Relaxed structures: AcAt3

Films of AcAt3 with (0001) faces were cut to different thicknesses. Each has the bulk's composition, and bare surfaces. The in-plane lattice was held at the bulk's, and all atoms relaxed.

AcAt3 (P63/m), relaxed in PBEsol:
{"group": "P6_3/m", "cell": {"a": 9.088, "c": 4.906}, "sites": [["Ac", "2c", "1/3", "2/3", 0.25], ["At", "6h", 0.0843, 0.7041, 0.75]]}

AcAt3 (P63/m), relaxed in r2SCAN:
{"group": "P6_3/m", "cell": {"a": 9.326, "c": 4.981}, "sites": [["Ac", "2c", "1/3", "2/3", 0.25], ["At", "6h", 0.0871, 0.7033, 0.75]]}

The (0001) surface of AcAt3 (P63/m), 4.9 Å film, relaxed in HSE06:
8
Lattice="9.2943 0 0 -4.6472 8.0491 0 0 0 15.4528" pbc="T T F"
At 5.461 0 5.775
At 1.917 3.319 5.775
At -2.731 4.73 5.775
Ac 4.647 2.683 7.727
Ac 0 5.366 7.726
At 3.833 0 9.678
At -1.916 3.319 9.678
At 2.731 4.73 9.678

The (0001) surface of AcAt3 (P63/m), 4.9 Å film, relaxed in PBEsol:
8
Lattice="9.0885 0 0 -4.5442 7.8708 0 0 0 15.4528" pbc="T T F"
At 5.184 0.001 5.714
At 1.953 3.381 5.714
At 6.496 4.489 5.714
Ac 4.544 2.624 7.728
Ac 0 5.247 7.725
At -1.952 3.382 9.738
At 2.591 4.49 9.738
At -0.639 7.87 9.738

The (0001) surface of AcAt3 (P63/m), 4.9 Å film, relaxed in r2SCAN:
8
Lattice="9.3425 0 0 -4.6713 8.0909 0 0 0 15.4528" pbc="T T F"
At 1.902 3.296 5.788
At -2.767 4.796 5.788
At 0.866 8.09 5.788
Ac 4.671 2.697 7.724
Ac 0 5.394 7.728
At 3.806 0.001 9.665
At 7.439 3.295 9.665
At 2.769 4.794 9.665

The (0001) surface of AcAt3 (P63/m), 7.4 Å film, relaxed in HSE06:
12
Lattice="9.2943 0 0 -4.6472 8.0491 0 0 0 17.9057" pbc="T T F"
At 1.394 3.354 6.178
At -2.44 5.165 6.178
At 1.046 7.58 6.178
Ac 4.647 2.683 6.769
At 2.965 0.598 8.953
At 7.294 2.269 8.953
At 3.682 5.182 8.953
Ac 0 5.366 8.953
Ac 4.647 2.683 11.137
At 1.394 3.354 11.728
At -2.44 5.165 11.728
At 1.046 7.58 11.728

The (0001) surface of AcAt3 (P63/m), 7.4 Å film, relaxed in PBEsol:
12
Lattice="9.0885 0 0 -4.5442 7.8708 0 0 0 17.9057" pbc="T T F"
At 1.311 3.253 6.236
At -2.383 5.109 6.236
At 1.072 7.38 6.236
Ac 4.544 2.624 6.794
At 2.867 0.563 8.953
At 7.167 2.202 8.953
At 3.598 5.106 8.953
Ac 0 5.247 8.953
Ac 4.544 2.624 11.112
At 1.311 3.253 11.67
At -2.383 5.109 11.67
At 1.072 7.38 11.67

The (0001) surface of AcAt3 (P63/m), 7.4 Å film, relaxed in r2SCAN:
12
Lattice="9.3425 0 0 -4.6713 8.0909 0 0 0 17.9057" pbc="T T F"
At 1.404 3.365 6.168
At -2.459 5.193 6.168
At 1.055 7.624 6.168
Ac 4.671 2.697 6.766
At 2.97 0.594 8.953
At 7.344 2.275 8.953
At 3.7 5.222 8.953
Ac 0 5.394 8.953
Ac 4.671 2.697 11.14
At 1.404 3.365 11.738
At -2.459 5.193 11.738
At 1.055 7.624 11.738

The (0001) surface of AcAt3 (P63/m), 9.8 Å film, relaxed in HSE06:
16
Lattice="9.2943 0 0 -4.6472 8.0491 0 0 0 20.3585" pbc="T T F"
At 1.401 3.307 6.093
At -2.484 5.182 6.093
At 1.083 7.609 6.093
Ac 4.647 2.683 6.877
Ac 0 5.366 8.609
At 3.135 0.662 9.098
At 7.154 2.384 9.098
At 3.653 5.003 9.098
At 0.995 3.046 11.261
At -2.506 5.665 11.261
At 1.512 7.387 11.261
Ac 4.647 2.683 11.749
Ac 0 5.366 13.481
At 3.564 0.44 14.265
At 7.131 2.867 14.265
At 3.246 4.742 14.265

The (0001) surface of AcAt3 (P63/m), 9.8 Å film, relaxed in PBEsol:
16
Lattice="9.0885 0 0 -4.5442 7.8708 0 0 0 20.3585" pbc="T T F"
At 1.31 3.191 6.169
At -2.436 5.141 6.169
At 1.126 7.41 6.169
Ac 4.544 2.624 6.872
Ac 0 5.247 8.676
At 3.04 0.629 9.092
At 7.024 2.319 9.092
At 3.569 4.923 9.092
At 0.976 2.947 11.266
At -2.479 5.552 11.266
At 1.504 7.242 11.266
Ac 4.544 2.624 11.682
Ac 0 5.247 13.487
At 3.418 0.461 14.19
At 6.98 2.73 14.19
At 3.234 4.68 14.19

The (0001) surface of AcAt3 (P63/m), 9.8 Å film, relaxed in r2SCAN:
16
Lattice="9.3425 0 0 -4.6713 8.0909 0 0 0 20.3585" pbc="T T F"
At 1.4 3.308 6.088
At -2.507 5.224 6.088
At 1.107 7.65 6.088
Ac 4.671 2.697 6.867
Ac 0 5.394 8.602
At 3.146 0.662 9.09
At 7.196 2.393 9.09
At 3.672 5.035 9.09
At 0.999 3.055 11.269
At -2.525 5.698 11.269
At 1.526 7.428 11.269
Ac 4.671 2.697 11.757
Ac 0 5.394 13.492
At 3.565 0.441 14.271
At 7.178 2.867 14.271
At 3.271 4.783 14.271

The (0001) surface of AcAt3 (P63/m), 12.3 Å film, relaxed in HSE06:
20
Lattice="9.2943 0 0 -4.6472 8.0491 0 0 0 22.8113" pbc="T T F"
At 1.411 3.339 6.114
At -2.461 5.158 6.114
At 1.05 7.602 6.114
Ac 4.647 2.683 6.831
Ac 0 5.366 8.728
At 3.036 0.66 9.041
At 7.205 2.299 9.041
At 3.701 5.09 9.041
Ac 4.647 2.683 11.406
At 1.013 3.225 11.406
At -2.36 5.559 11.406
At 1.348 7.314 11.406
At 3.036 0.66 13.77
At 7.205 2.299 13.77
At 3.701 5.09 13.77
Ac 0 5.366 14.083
Ac 4.647 2.683 15.98
At 1.411 3.339 16.697
At -2.461 5.158 16.697
At 1.05 7.602 16.697

The (0001) surface of AcAt3 (P63/m), 12.3 Å film, relaxed in PBEsol:
20
Lattice="9.0885 0 0 -4.5442 7.8708 0 0 0 22.8113" pbc="T T F"
At 1.323 3.225 6.194
At -2.413 5.113 6.194
At 1.09 7.404 6.194
Ac 4.544 2.624 6.867
Ac 0 5.247 8.768
At 2.944 0.619 9.061
At 7.08 2.24 9.061
At 3.609 5.012 9.061
Ac 4.544 2.624 11.406
At 0.997 3.117 11.406
At -2.343 5.449 11.406
At 1.346 7.176 11.406
At 2.944 0.619 13.75
At 7.08 2.24 13.75
At 3.609 5.012 13.75
Ac 0 5.247 14.043
Ac 4.544 2.624 15.944
At 1.323 3.225 16.618
At -2.413 5.113 16.618
At 1.09 7.404 16.618

The (0001) surface of AcAt3 (P63/m), 12.3 Å film, relaxed in r2SCAN:
20
Lattice="9.3425 0 0 -4.6713 8.0909 0 0 0 22.8113" pbc="T T F"
At 1.414 3.342 6.102
At -2.484 5.196 6.102
At 1.07 7.644 6.102
Ac 4.671 2.697 6.818
Ac 0 5.394 8.718
At 3.042 0.664 9.032
At 7.247 2.303 9.032
At 3.725 5.125 9.032
Ac 4.671 2.697 11.406
At 1.019 3.237 11.406
At -2.378 5.59 11.406
At 1.358 7.355 11.406
At 3.042 0.664 13.78
At 7.247 2.303 13.78
At 3.725 5.125 13.78
Ac 0 5.394 14.094
Ac 4.671 2.697 15.993
At 1.414 3.342 16.71
At -2.484 5.196 16.71
At 1.07 7.644 16.71
